Relaxed surfaces of NbNa2Se3 (C2/m)

Miller indices refer to the conventional cell with roughly a = 6.8 Å, b = 11.4 Å, c = 7.2 Å, beta = 108.5°. A slab's termination, or an adsorbate's site, needn't be the most stable one. Unless it was free, the lattice is the bulk crystal's, which may come from another functional.

A (10-1) slab (16 Na, 8 Nb and 24 Se atoms), relaxed in r2SCAN+rVV10:
48
Lattice="8.3632 0 0 0 11.4496 0 0 0 23.7851" pbc="T T F"
Se 6.483 3.509 7.355
Na 4.247 5.725 7.446
Na 8.336 5.725 7.441
Se 6.483 7.941 7.355
Se 1.521 0 7.505
Se 6.641 0 7.686
Na 4.147 1.739 7.799
Na 4.147 9.711 7.799
Se 1.934 3.594 7.863
Se 1.934 7.856 7.863
Nb 8.278 2.014 8.177
Nb 8.278 9.436 8.177
Na 5.952 3.825 10.261
Se 3.8 5.725 10.3
Na 5.952 7.624 10.261
Se 8.193 5.725 10.433
Na 1.864 0 10.516
Na 5.92 0 10.495
Nb 1.811 4.151 10.466
Nb 1.811 7.298 10.466
Se 8.241 2.081 10.589
Se 8.241 9.368 10.589
Se 3.745 2.046 10.73
Se 3.745 9.403 10.73
Se 1.91 3.679 13.055
Se 1.91 7.771 13.055
Se 5.777 3.643 13.196
Se 5.777 7.806 13.196
Nb 3.845 1.574 13.319
Na 3.791 5.725 13.269
Na 8.098 5.725 13.29
Nb 3.845 9.876 13.319
Se 5.826 0 13.352
Se 1.856 0 13.485
Na 8.066 1.899 13.524
Na 8.066 9.55 13.524
Nb 5.74 3.711 15.608
Nb 5.74 7.739 15.608
Se 3.721 2.131 15.922
Se 3.721 9.319 15.922
Na 1.508 3.986 15.986
Na 1.508 7.464 15.986
Se 7.377 5.725 16.099
Na 1.408 0 16.339
Na 5.682 0 16.344
Se 4.134 5.725 16.28
Se 7.535 2.216 16.43
Se 7.535 9.233 16.43

A (11-1) slab (24 Na, 12 Nb and 36 Se atoms), relaxed in r2SCAN+rVV10:
72
Lattice="8.3632 0 0 -3.7702 12.7506 0 0 0 30.0234" pbc="T T F"
Se 0.889 0.428 7.325
Se -0.996 6.803 7.325
Na 3.72 1.491 8.25
Na 1.835 7.866 8.25
Se 6.369 2.975 8.652
Se 4.484 9.35 8.652
Nb 0.154 1.914 9.001
Nb -1.731 8.289 9.001
Se 2.009 3.511 9.346
Se 0.124 9.886 9.346
Na -0.228 5.227 9.73
Na -2.114 11.602 9.73
Na 4.288 5.291 9.884
Na 2.402 11.666 9.884
Se 3.72 0.51 11.034
Se -0.091 0.621 11.046
Se 1.835 6.886 11.034
Se -1.976 6.997 11.046
Na 5.94 2.161 11.705
Na 4.055 8.536 11.705
Nb 1.834 2.516 11.852
Nb -0.051 8.891 11.852
Se 3.869 3.989 12.413
Se 1.984 10.365 12.413
Se -0.152 3.932 12.467
Se -2.037 10.307 12.467
Nb 1.863 5.318 13.177
Nb -0.022 11.694 13.177
Na 6.059 5.566 13.535
Na 4.174 11.942 13.535
Se 1.88 0.963 13.911
Se -0.005 7.338 13.911
Se 5.7 0.71 14.367
Se 3.815 7.085 14.367
Na -0.411 2.672 15.012
Na 3.77 2.672 15.012
Na -2.297 9.047 15.012
Na 1.885 9.047 15.012
Se 1.841 4.633 15.657
Se -0.045 11.008 15.657
Se 5.66 4.38 16.112
Se 3.775 10.756 16.112
Na -0.404 6.152 16.488
Na -2.289 12.527 16.488
Nb 5.677 0.025 16.847
Nb 3.792 6.4 16.847
Se 3.672 1.354 17.61
Se 7.692 1.411 17.556
Se 1.787 7.729 17.61
Se 5.807 7.786 17.556
Nb 5.706 2.827 18.172
Nb 3.821 9.202 18.172
Na 1.6 3.182 18.319
Na -0.285 9.558 18.319
Se -0.732 4.722 18.977
Se 3.82 4.833 18.99
Se -2.617 11.097 18.977
Se 1.935 11.208 18.99
Na 3.253 0.052 20.139
Na 1.368 6.427 20.139
Na 7.769 0.116 20.293
Na 5.884 6.491 20.293
Se 5.531 1.832 20.677
Se 3.646 8.207 20.677
Nb -0.977 3.429 21.023
Nb -2.862 9.805 21.023
Se 1.172 2.368 21.371
Se -0.713 8.743 21.371
Na 3.821 3.852 21.773
Na 1.936 10.227 21.773
Se 6.651 4.915 22.699
Se 4.766 11.29 22.699

A (131) slab (16 Na, 8 Nb and 24 Se atoms), relaxed in r2SCAN+rVV10 with the first 24 atoms held:
48
Lattice="9.089 0 0 4.0503 10.4979 0 0 0 23.7632" pbc="T T F"
Nb 2.138 2.026 10.226
Se 10.251 7.963 10.257
Se 4.565 1.299 10.406
Se 8.627 3.172 10.449
Na 7.327 0.352 10.454
Na 5.631 3.858 10.474
Se 2.635 4.544 10.499
Se 6.697 6.417 10.541
Na 3.935 7.363 10.494
Na 7.656 9.107 10.474
Nb 9.124 5.689 10.722
Se 5.061 10.25 10.691
Nb 7.144 6.453 13.041
Se 2.117 1.892 13.073
Se 9.57 5.725 13.222
Na 4.89 1.292 13.309
Na 8.611 3.036 13.289
Na 3.244 4.779 13.27
Se 4.543 7.598 13.264
Na 10.637 8.284 13.289
Se 7.641 8.971 13.314
Se 7.653 0.346 13.357
Se 6.017 4.179 13.506
Nb 5.04 10.116 13.538
Se 3.327 7.477 7.167
Se 5.192 3.451 7.281
Se 7.739 9.304 7.339
Na 6.173 6.481 7.452
Se 6.667 0.157 7.578
Na 8.029 2.944 7.6
Na 2.583 4.734 7.578
Se 1.737 1.96 7.696
Se 8.985 5.912 7.733
Na 4.662 9.898 7.723
Nb 10.146 8.163 7.844
Nb 4.198 1.315 7.988
Nb 8.019 0.329 15.775
Nb 6.122 3.979 15.919
Na 2.516 2.245 16.04
Se 7.283 6.23 16.031
Se 5.441 10.182 16.067
Se 5.551 1.487 16.186
Na 4.596 7.408 16.186
Na 8.238 9.198 16.164
Na 10.094 5.661 16.311
Se 8.528 2.838 16.424
Se 11.075 8.691 16.482
Se 3.852 4.665 16.597

A (110) slab (16 Na, 8 Nb and 24 Se atoms), relaxed in r2SCAN+rVV10:
48
Lattice="7.2512 0 0 1.9537 13.152 0 0 0 26.0878" pbc="T T F"
Na 2.11 8.161 7.484
Se 3.598 11.723 7.718
Se 2.762 5.382 7.787
Na 4.409 3.046 8.287
Na 5.422 9.697 8.507
Se 6.997 7.228 8.838
Se 6.057 0.625 8.868
Nb 1.108 5.17 9.59
Nb 2.099 11.773 9.612
Se 1.982 2.55 9.813
Se 2.992 9.078 9.972
Na 5.561 13.078 10.015
Na 4.585 6.435 10.091
Se 6.228 3.948 10.36
Se 7.252 10.517 10.467
Nb 7.258 1.352 10.965
Nb 8.156 7.901 11.007
Se 3.357 12.471 11.645
Se 2.292 5.849 11.656
Na 3.556 3.21 12.041
Na 4.633 9.88 12.068
Se 5.279 1.013 12.583
Se 6.229 7.578 12.605
Na 7.194 4.936 13.013
Na 8.285 11.608 13.075
Se 0.995 2.379 13.505
Se 1.999 8.966 13.483
Na 2.719 0.182 14.046
Na 3.595 6.664 14.02
Se 4.871 4.073 14.442
Se 5.936 10.694 14.432
Nb 6.268 2.039 15.123
Nb 7.323 8.643 15.081
Se 0.976 6.027 15.621
Se 2 12.596 15.727
Na 3.643 10.108 15.996
Na 2.667 3.466 16.073
Se 5.236 7.465 16.115
Se 4.293 0.842 16.274
Nb 6.129 4.771 16.476
Nb 7.12 11.373 16.498
Se 7.468 2.767 17.22
Se 8.483 9.316 17.25
Na 2.807 6.846 17.58
Na 1.865 0.346 17.801
Se 5.466 11.162 18.3
Se 4.63 4.82 18.37
Na 6.118 8.382 18.604
